Relaxed surfaces of Zn2AlCo3S8 (P-43m)

Miller indices refer to the conventional cell with roughly a = 9.7 Å. A slab's termination, or an adsorbate's site, needn't be the most stable one. Unless it was free, the lattice is the bulk crystal's, which may come from another functional.

A (100) slab (8 Al, 24 Co, 64 S and 16 Zn atoms), relaxed in r2SCAN:
112
Lattice="9.6848 0 0 0 9.6848 0 0 0 33.3895" pbc="T T F"
S 5.899 3.646 7.941
S 3.786 6.039 7.941
Zn 4.842 0 8.011
S 8.664 1.003 8.236
S 3.323 1.445 8.237
S 6.362 8.24 8.237
S 1.021 8.681 8.236
S 1.221 3.492 8.377
S 8.463 6.193 8.377
Co 1.143 1.207 8.473
Al 3.585 3.829 8.455
Al 6.1 5.856 8.455
Co 8.542 8.477 8.473
Zn 7.293 2.45 9.371
Zn 2.392 7.235 9.371
S 1.353 1.389 10.592
S 8.332 8.296 10.592
S 5.907 1.062 10.75
Co 3.601 1.215 10.662
S 3.459 3.486 10.708
Co 1.186 3.621 10.693
Co 8.499 6.063 10.693
S 6.226 6.198 10.708
Co 6.084 8.47 10.662
S 3.778 8.623 10.75
S 8.621 3.783 10.796
S 1.064 5.901 10.796
Zn 0 0 11.882
Zn 4.842 4.842 11.935
S 3.776 1.044 12.88
S 1.036 3.781 12.925
S 8.649 5.903 12.925
S 5.909 8.641 12.88
Co 6.053 1.189 13.029
Co 3.631 8.496 13.029
S 6.219 3.457 13.118
Co 8.486 3.626 13.051
Co 1.199 6.059 13.051
S 3.466 6.228 13.118
S 8.331 1.349 13.202
S 1.353 8.336 13.202
Zn 2.353 2.362 14.208
Zn 7.332 7.323 14.208
S 6.211 1.241 15.31
S 8.433 3.468 15.334
S 1.252 6.217 15.334
S 3.474 8.444 15.31
Co 8.489 1.191 15.478
Al 6.083 3.599 15.464
S 3.688 3.689 15.538
S 5.996 5.996 15.538
Al 3.602 6.085 15.464
Co 1.196 8.494 15.478
S 1.05 1.052 15.626
S 8.635 8.633 15.626
Zn 4.842 0 16.692
Zn 0 4.842 16.697
S 8.633 1.05 17.764
S 1.052 8.635 17.764
Co 1.191 1.196 17.912
Al 3.599 3.602 17.926
S 5.996 3.688 17.852
S 3.689 5.996 17.852
Al 6.085 6.083 17.926
Co 8.494 8.489 17.912
S 3.468 1.252 18.056
S 1.241 3.474 18.08
S 8.444 6.211 18.08
S 6.217 8.433 18.056
Zn 7.323 2.353 19.182
Zn 2.362 7.332 19.182
S 1.349 1.353 20.187
S 8.336 8.331 20.187
Co 3.626 1.199 20.339
S 3.457 3.466 20.272
S 6.228 6.219 20.272
Co 6.059 8.486 20.339
Co 1.189 3.631 20.361
Co 8.496 6.053 20.361
S 5.903 1.036 20.464
S 8.641 3.776 20.51
S 1.044 5.909 20.51
S 3.781 8.649 20.464
Zn 0 0 21.508
Zn 4.842 4.842 21.454
S 3.783 1.064 22.593
S 1.062 3.778 22.64
S 8.623 5.907 22.64
S 5.901 8.621 22.593
Co 6.063 1.186 22.696
S 6.198 3.459 22.681
Co 8.47 3.601 22.728
Co 1.215 6.084 22.728
S 3.486 6.226 22.681
Co 3.621 8.499 22.696
S 8.296 1.353 22.797
S 1.389 8.332 22.797
Zn 2.45 2.392 24.019
Zn 7.235 7.293 24.019
Co 8.477 1.143 24.916
Al 5.856 3.585 24.934
Al 3.829 6.1 24.934
Co 1.207 8.542 24.916
S 6.193 1.221 25.012
S 3.492 8.463 25.012
S 1.003 1.021 25.153
S 8.24 3.323 25.153
S 1.445 6.362 25.153
S 8.681 8.664 25.153
S 3.646 3.786 25.448
Zn 0 4.842 25.379
S 6.039 5.899 25.448

A (100) slab (8 Al, 24 Co, 64 S and 16 Zn atoms), relaxed in r2SCAN with the first 56 atoms held:
112
Lattice="9.6848 0 0 0 9.6848 0 0 0 32.3231" pbc="T T F"
Zn 0 0 11.852
Zn 4.842 4.842 11.852
S 3.776 1.052 12.904
S 1.052 3.776 12.904
S 8.633 5.909 12.904
S 5.909 8.633 12.904
Co 6.058 1.192 13.044
Co 8.493 3.626 13.044
Co 1.192 6.058 13.044
Co 3.626 8.493 13.044
S 6.215 3.47 13.102
S 3.47 6.215 13.102
S 8.338 1.347 13.199
S 1.347 8.338 13.199
Zn 2.361 2.361 14.213
Zn 7.324 7.324 14.213
S 6.215 1.25 15.322
S 8.435 3.47 15.322
S 1.25 6.215 15.322
S 3.47 8.435 15.322
Co 8.493 1.192 15.479
Al 6.08 3.604 15.457
S 3.689 3.689 15.542
S 5.995 5.995 15.542
Al 3.604 6.08 15.457
Co 1.192 8.493 15.479
S 1.052 1.052 15.628
S 8.633 8.633 15.628
Zn 4.842 0 16.695
Zn 0 4.842 16.695
S 8.633 1.052 17.761
S 5.995 3.689 17.848
S 3.689 5.995 17.848
S 1.052 8.633 17.761
Co 1.192 1.192 17.911
Al 3.604 3.604 17.933
Al 6.08 6.08 17.933
Co 8.493 8.493 17.911
S 3.47 1.25 18.067
S 1.25 3.47 18.067
S 8.435 6.215 18.067
S 6.215 8.435 18.067
Zn 7.324 2.361 19.176
Zn 2.361 7.324 19.176
S 1.347 1.347 20.19
S 8.338 8.338 20.19
Co 3.626 1.192 20.345
S 3.47 3.47 20.287
Co 1.192 3.626 20.345
Co 8.493 6.058 20.345
S 6.215 6.215 20.287
Co 6.058 8.493 20.345
S 5.909 1.052 20.485
S 8.633 3.776 20.485
S 1.052 5.909 20.485
S 3.776 8.633 20.485
Zn 4.842 0 7.811
Zn 0 4.842 7.811
S 5.995 3.69 7.915
S 3.69 5.995 7.915
S 8.665 1.02 8.042
S 1.02 8.665 8.042
S 3.354 1.387 8.289
S 1.387 3.354 8.289
S 8.298 6.331 8.289
S 6.331 8.298 8.289
Co 1.147 1.147 8.381
Co 8.538 8.538 8.381
Al 3.765 3.765 8.458
Al 5.92 5.92 8.458
Zn 7.337 2.348 9.389
Zn 2.348 7.337 9.389
S 1.352 1.352 10.586
S 8.333 8.333 10.586
Co 3.618 1.198 10.672
S 3.467 3.467 10.684
Co 1.198 3.618 10.672
Co 8.487 6.067 10.672
S 6.218 6.218 10.684
Co 6.067 8.487 10.672
S 5.914 1.061 10.764
S 8.623 3.771 10.764
S 1.061 5.914 10.764
S 3.771 8.623 10.764
Zn 0 0 21.507
Zn 4.842 4.842 21.486
S 3.778 1.063 22.613
S 1.063 3.778 22.613
S 8.622 5.907 22.613
S 5.907 8.622 22.613
Co 6.07 1.203 22.725
S 6.212 3.473 22.69
Co 8.482 3.614 22.725
Co 1.203 6.07 22.725
S 3.473 6.212 22.69
Co 3.614 8.482 22.725
S 8.312 1.373 22.774
S 1.373 8.312 22.774
Zn 2.443 2.443 24.055
Zn 7.242 7.242 24.055
Co 8.498 1.187 24.863
Co 1.187 8.498 24.863
S 6.249 1.279 25.013
S 8.406 3.436 25.013
Al 6.001 3.683 24.956
Al 3.683 6.001 24.956
S 1.279 6.249 25.013
S 3.436 8.406 25.013
S 0.999 0.999 25.117
S 8.685 8.685 25.117
S 3.728 3.728 25.459
S 5.957 5.957 25.459

A (110) slab (8 Al, 24 Co, 64 S and 16 Zn atoms), relaxed in r2SCAN with the first 53 atoms held:
112
Lattice="9.6848 0 0 0 13.6963 0 0 0 26.2288" pbc="T T F"
S 8.435 0 10.43
S 8.633 3.434 10.444
S 8.633 10.262 10.444
S 8.338 6.848 10.466
Al 6.08 0 10.62
Co 1.192 3.441 10.649
Co 1.192 10.255 10.649
S 3.689 0 10.74
Co 6.058 6.848 10.685
S 3.47 3.511 10.801
S 3.47 10.186 10.801
S 3.776 6.848 10.883
Zn 0 0 12.371
S 5.995 1.631 12.371
Al 3.604 1.751 12.371
S 1.25 1.941 12.371
Zn 7.324 3.51 12.371
S 1.347 4.943 12.371
Co 3.626 5.162 12.371
S 5.909 5.361 12.371
Zn 0 6.848 12.371
S 5.909 8.336 12.371
Co 3.626 8.534 12.371
S 1.347 8.753 12.371
Zn 7.324 10.187 12.371
S 1.25 11.755 12.371
Al 3.604 11.946 12.371
S 5.995 12.066 12.371
S 3.47 3.511 13.941
S 3.776 6.848 13.858
S 3.47 10.186 13.941
S 3.689 0 14.001
Al 6.08 0 14.121
Co 1.192 3.441 14.092
Co 6.058 6.848 14.056
Co 1.192 10.255 14.092
S 8.435 0 14.312
S 8.633 3.434 14.297
S 8.338 6.848 14.275
S 8.633 10.262 14.297
S 6.215 5.278 15.708
Zn 2.361 6.848 15.709
S 6.215 8.418 15.708
Co 8.493 1.721 15.812
S 1.052 1.926 15.805
Zn 4.842 3.424 15.795
S 1.052 4.922 15.784
Co 8.493 5.127 15.778
Co 8.493 8.569 15.778
S 1.052 8.774 15.784
Zn 4.842 10.272 15.795
S 1.052 11.77 15.805
Co 8.493 11.975 15.812
S 3.945 6.848 6.841
S 3.99 0 6.978
S 3.254 3.192 6.992
S 3.254 10.504 6.992
S 8.293 0 7.391
S 8.693 3.448 7.422
S 8.302 6.848 7.378
S 8.693 10.248 7.422
Co 6.071 0 7.46
Co 1.216 3.375 7.512
Co 1.216 10.321 7.512
Al 5.999 6.848 7.656
Zn 2.538 0 8.712
Zn 2.676 6.848 8.713
Zn 4.648 3.41 8.751
Zn 4.648 10.286 8.751
S 6.236 1.608 8.863
Co 8.497 1.727 8.942
Co 8.497 11.97 8.942
S 6.236 12.088 8.863
S 1.034 1.875 9
S 1.054 4.968 8.955
Co 8.491 5.132 8.967
Co 8.491 8.564 8.967
S 1.054 8.729 8.955
S 1.034 11.821 9
S 6.212 5.141 9.12
S 6.212 8.555 9.12
Zn 2.339 0 15.836
S 6.21 1.567 15.894
S 6.21 12.129 15.894
S 8.323 0 17.299
S 8.618 3.438 17.311
S 8.475 6.848 17.326
S 8.618 10.259 17.311
Co 1.218 3.406 17.539
S 3.744 6.848 17.488
Co 1.218 10.29 17.539
Co 6.014 0 17.557
S 3.435 3.249 17.575
Al 6.131 6.848 17.607
S 3.435 10.447 17.575
S 3.816 0 17.676
Zn 0.41 0 18.656
Zn 6.779 3.37 18.665
Zn 0.599 6.848 18.731
Zn 6.779 10.327 18.665
Al 3.627 5.044 18.856
Al 3.627 8.652 18.856
Co 3.621 1.612 18.951
Co 3.621 12.084 18.951
S 1.466 1.857 19.209
S 1.466 11.84 19.209
S 5.802 1.49 19.279
S 5.802 12.207 19.279
S 1.441 4.899 19.41
S 5.806 5.253 19.44
S 5.806 8.443 19.44
S 1.441 8.798 19.41

A (210) slab (12 Al, 36 Co, 96 S and 24 Zn atoms), relaxed in r2SCAN with the first 58 atoms held:
168
Lattice="9.6848 0 0 0 21.6558 0 0 0 27.0135" pbc="T T F"
Zn 0 4.331 11.341
Zn 4.842 15.159 11.341
S 8.435 11.442 11.665
S 3.47 0.669 11.775
S 5.909 5.742 11.812
Al 6.08 11.382 11.846
S 1.052 16.577 11.825
Co 1.192 0.555 11.897
Co 3.626 5.93 11.874
S 1.347 6.138 11.943
Co 8.493 16.769 11.896
S 3.689 11.344 11.96
S 6.215 16.891 12.01
S 8.633 0.483 12.089
Zn 7.324 7.498 12.397
Zn 2.361 18.38 12.505
S 3.776 3.861 12.752
S 8.633 14.695 12.765
Co 6.058 3.798 12.94
S 1.25 8.987 12.893
Al 3.604 9.167 12.953
S 5.995 9.281 12.991
Co 1.192 14.637 12.962
S 6.215 19.869 13.003
Co 8.493 20.035 12.984
S 1.052 20.232 13.043
S 8.338 3.729 13.148
S 3.47 14.655 13.128
Zn 4.842 0 13.507
Zn 0 10.828 13.507
S 3.47 7.001 13.886
S 8.338 17.927 13.865
S 1.052 1.424 13.971
Co 8.493 1.621 14.029
S 6.215 1.786 14.011
S 5.995 12.375 14.022
Co 1.192 7.019 14.052
Al 3.604 12.489 14.06
S 1.25 12.669 14.12
Co 6.058 17.858 14.073
S 8.633 6.961 14.248
S 3.776 17.795 14.261
Zn 2.361 3.275 14.508
Zn 7.324 14.157 14.617
S 8.633 21.172 14.924
S 6.215 4.765 15.004
Co 8.493 4.887 15.118
S 3.689 10.312 15.054
S 1.347 15.518 15.07
Co 3.626 15.725 15.139
Co 1.192 21.101 15.117
S 1.052 5.079 15.189
Al 6.08 10.274 15.168
S 5.909 15.913 15.202
S 3.47 20.987 15.238
S 8.435 10.214 15.348
Zn 4.842 6.497 15.672
Zn 0 17.325 15.672
S 8.212 20.167 7.095
S 3.282 9.207 7.342
S 5.857 14.238 7.345
S 1.009 3.596 7.513
S 6.418 4.169 7.462
S 3.902 20.016 7.488
S 1.598 14.658 7.738
Co 1.254 9.109 7.838
S 8.7 9.138 7.762
Zn 5.079 2.597 7.901
Co 8.536 3.788 7.856
Co 3.641 14.349 7.879
Al 6.205 19.889 7.86
S 3.876 12.318 8.397
Zn 6.988 15.784 8.423
S 1.274 17.666 8.412
S 8.68 1.75 8.461
Zn 2.086 5.254 8.515
S 6.299 6.965 8.661
Co 6.081 12.456 8.735
S 5.911 17.784 8.68
Al 3.487 18.024 8.704
S 3.403 1.598 8.78
Co 1.138 1.726 8.776
S 0.989 7.22 8.766
Co 8.464 7.151 8.8
S 8.341 12.39 8.805
Zn 9.509 19.46 8.867
Zn 4.754 8.66 8.983
S 3.466 15.718 9.51
S 8.327 5.042 9.572
Co 6.103 4.963 9.693
S 1.027 10.107 9.708
Co 8.494 10.311 9.725
S 6.22 10.433 9.664
Co 1.246 15.697 9.694
Al 3.598 21.089 9.671
S 1.219 21.317 9.71
S 5.99 21.089 9.799
S 3.794 4.823 9.91
S 8.667 15.61 9.913
Zn 2.422 11.968 10.123
Zn 7.396 1.21 10.291
S 8.648 8.233 10.657
S 6.251 13.426 10.668
S 1.354 2.522 10.799
Co 3.61 2.727 10.814
S 5.923 2.936 10.823
Co 1.186 8.116 10.823
Co 8.505 13.539 10.792
S 3.712 19.003 10.772
S 3.471 8 10.895
S 1.083 13.749 10.852
Al 6.116 18.917 10.873
S 8.453 18.876 10.962
S 8.442 2.778 16.043
Al 6.088 2.708 16.144
S 3.464 13.661 16.121
S 5.911 18.72 16.145
S 3.709 2.543 16.212
S 1.108 7.927 16.2
Co 8.496 8.117 16.228
Co 1.176 13.567 16.196
Co 3.612 18.924 16.195
S 1.378 19.144 16.226
S 6.221 8.219 16.321
S 8.632 13.454 16.387
Zn 7.37 20.426 16.721
Zn 2.46 9.772 16.911
S 8.658 6.044 17.135
S 3.788 16.846 17.089
S 6.004 0.558 17.205
S 1.253 0.34 17.293
S 6.161 11.24 17.35
Co 8.477 11.412 17.292
S 1.007 11.599 17.344
Co 6.077 16.765 17.307
Al 3.622 0.374 17.423
S 3.52 5.785 17.417
Co 1.289 5.926 17.351
S 8.297 16.68 17.446
Zn 9.512 2.149 18.127
Zn 4.753 13.093 18.052
S 8.248 9.341 18.223
S 0.98 14.525 18.229
Co 8.449 14.577 18.222
Co 1.205 19.936 18.219
Al 3.497 3.507 18.263
S 5.902 3.825 18.331
Co 5.901 9.176 18.292
S 3.474 19.892 18.279
S 6.278 14.781 18.423
Zn 6.873 5.856 18.528
Zn 2.107 16.514 18.544
S 8.717 20.021 18.506
S 1.299 3.95 18.57
Co 3.736 7.529 18.709
S 3.829 9.625 18.803
Zn 0.309 8.381 19.072
Co 8.452 18.011 19.093
Al 6.219 1.7 19.167
Co 1.227 12.646 19.187
S 8.674 12.58 19.254
S 6.402 17.768 19.262
S 3.92 1.585 19.542
S 1.79 6.888 19.463
S 5.71 7.414 19.635
S 0.972 18.1 19.557
S 3.245 12.587 19.706
S 8.235 1.541 19.938

A (211) slab (12 Al, 36 Co, 96 S and 24 Zn atoms), relaxed in r2SCAN with the first 68 atoms held:
168
Lattice="13.6963 0 0 0 16.7745 0 0 0 27.8136" pbc="T T F"
S 1.926 14.578 11.784
S 4.922 14.594 11.772
S 8.774 14.594 11.772
S 11.77 14.578 11.784
Al 1.751 2.081 11.885
Co 5.162 2.094 11.903
Co 8.534 2.094 11.903
Al 11.946 2.081 11.885
S 1.57 6.455 11.99
S 12.126 6.455 11.99
S 5.278 6.313 12.09
S 8.418 6.313 12.09
S 3.511 0.722 12.682
S 10.186 0.722 12.682
Zn 6.848 15.412 12.797
S 0 0.799 12.896
S 6.848 0.966 12.884
Al 0 4.94 12.896
Co 6.848 4.874 12.916
S 0 8.85 12.896
Zn 0 11.183 12.896
Zn 6.848 11.183 12.896
Co 3.407 13.277 12.875
Co 10.289 13.277 12.875
Zn 0 15.272 12.896
S 6.848 8.877 12.996
S 3.414 9.003 13.149
S 10.283 9.003 13.149
S 5.361 3.411 13.767
S 8.336 3.411 13.767
S 1.631 3.461 13.837
S 12.066 3.461 13.837
Co 1.721 7.713 13.89
Co 5.127 7.685 13.909
Co 8.569 7.685 13.909
Co 11.975 7.713 13.89
S 4.907 11.905 13.916
S 8.789 11.905 13.916
S 1.905 11.961 13.996
S 11.792 11.961 13.996
S 6.848 6.369 14.65
S 0 6.455 14.709
S 3.337 14.468 14.823
S 10.359 14.468 14.823
Zn 3.424 0 14.873
Zn 10.272 0 14.873
Al 0 2.081 14.918
Co 6.848 2.121 14.862
Zn 3.51 4.229 14.922
Zn 10.187 4.229 14.922
S 3.434 6.557 14.879
S 10.262 6.557 14.879
Co 3.407 10.466 14.863
Co 10.289 10.466 14.863
S 6.848 14.644 14.967
S 0 14.578 15.12
S 1.926 9.003 15.726
S 4.922 8.986 15.738
S 8.774 8.986 15.738
S 11.77 9.003 15.726
Al 5.097 13.264 15.839
Al 8.599 13.264 15.839
S 5.278 0.863 15.943
S 8.418 0.863 15.943
Co 1.686 13.277 15.857
Co 12.011 13.277 15.857
S 1.57 0.722 16.044
S 12.126 0.722 16.044
Al 0 12.789 7.655
S 1.781 11.688 8.134
S 11.916 11.688 8.134
S 6.848 14.241 8.967
S 0 14.462 9.053
Co 0 10.551 9.175
S 3.484 14.5 9.201
S 10.213 14.5 9.201
S 5.138 8.767 9.644
S 8.558 8.767 9.644
Zn 6.848 16.345 9.629
Zn 0 16.677 9.644
S 1.998 0.694 9.936
S 11.699 0.694 9.936
S 1.418 9.075 9.935
S 12.278 9.075 9.935
Co 1.767 13.224 9.989
Co 11.929 13.224 9.989
S 5.006 0.708 10.114
S 8.69 0.708 10.114
Co 5.159 13.29 10.099
Co 8.537 13.29 10.099
S 6.848 11.978 10.739
S 3.523 3.271 10.832
S 10.173 3.271 10.832
S 0 11.998 10.757
Al 6.848 8.037 10.874
Zn 3.495 9.672 10.857
Zn 10.201 9.672 10.857
S 3.439 12.095 10.944
S 10.257 12.095 10.944
Co 3.487 16.032 10.929
Co 10.209 16.032 10.929
S 0 3.466 11.018
Co 0 7.848 11.03
S 6.848 3.42 11.151
Zn 3.414 5.338 11.432
Zn 10.282 5.338 11.432
S 3.32 11.909 16.618
S 10.377 11.909 16.618
Zn 0 9.784 16.682
S 6.848 3.244 16.837
Zn 0 5.535 16.777
Zn 6.848 5.576 16.799
Co 3.437 7.687 16.827
Co 10.259 7.687 16.827
Zn 6.848 9.74 16.845
S 6.848 11.976 16.812
S 0 12.125 16.821
S 0 3.257 16.936
Co 0 16.09 16.852
Al 6.848 16.079 16.972
S 3.439 3.437 17.09
S 10.257 3.437 17.09
S 1.451 14.62 17.708
S 12.245 14.62 17.708
Co 1.694 2.104 17.847
Co 5.155 2.125 17.816
Co 8.541 2.125 17.816
Co 12.003 2.104 17.847
S 1.92 6.282 17.824
S 11.777 6.282 17.824
S 4.915 6.356 17.908
S 8.781 6.356 17.908
S 5.251 14.552 17.874
S 8.445 14.552 17.874
Zn 3.405 15.568 18.303
Zn 10.291 15.568 18.303
S 0 0.78 18.614
S 6.848 0.891 18.714
Zn 3.026 11.115 18.67
Zn 10.671 11.115 18.67
S 3.411 1.003 18.811
S 10.285 1.003 18.811
Co 3.461 4.909 18.806
Co 10.235 4.909 18.806
Co 0 13.332 18.763
S 3.462 8.91 18.908
S 10.235 8.91 18.908
S 6.848 8.892 19.003
S 0 9.04 18.996
S 4.975 3.459 19.635
S 8.722 3.459 19.635
S 1.853 3.472 19.682
S 11.843 3.472 19.682
Co 5.17 7.599 19.652
Co 8.527 7.599 19.652
Al 1.823 7.443 19.761
Al 11.874 7.443 19.761
Al 0 11.061 19.824
S 1.728 12.323 20.097
S 11.968 12.323 20.097
Zn 6.848 4.506 20.303
Zn 0 4.596 20.352
Co 3.427 2.292 20.502
Co 10.269 2.292 20.502
S 3.576 6.317 20.693
S 10.121 6.317 20.693
S 6.848 6.656 20.727
S 0 6.717 21.081
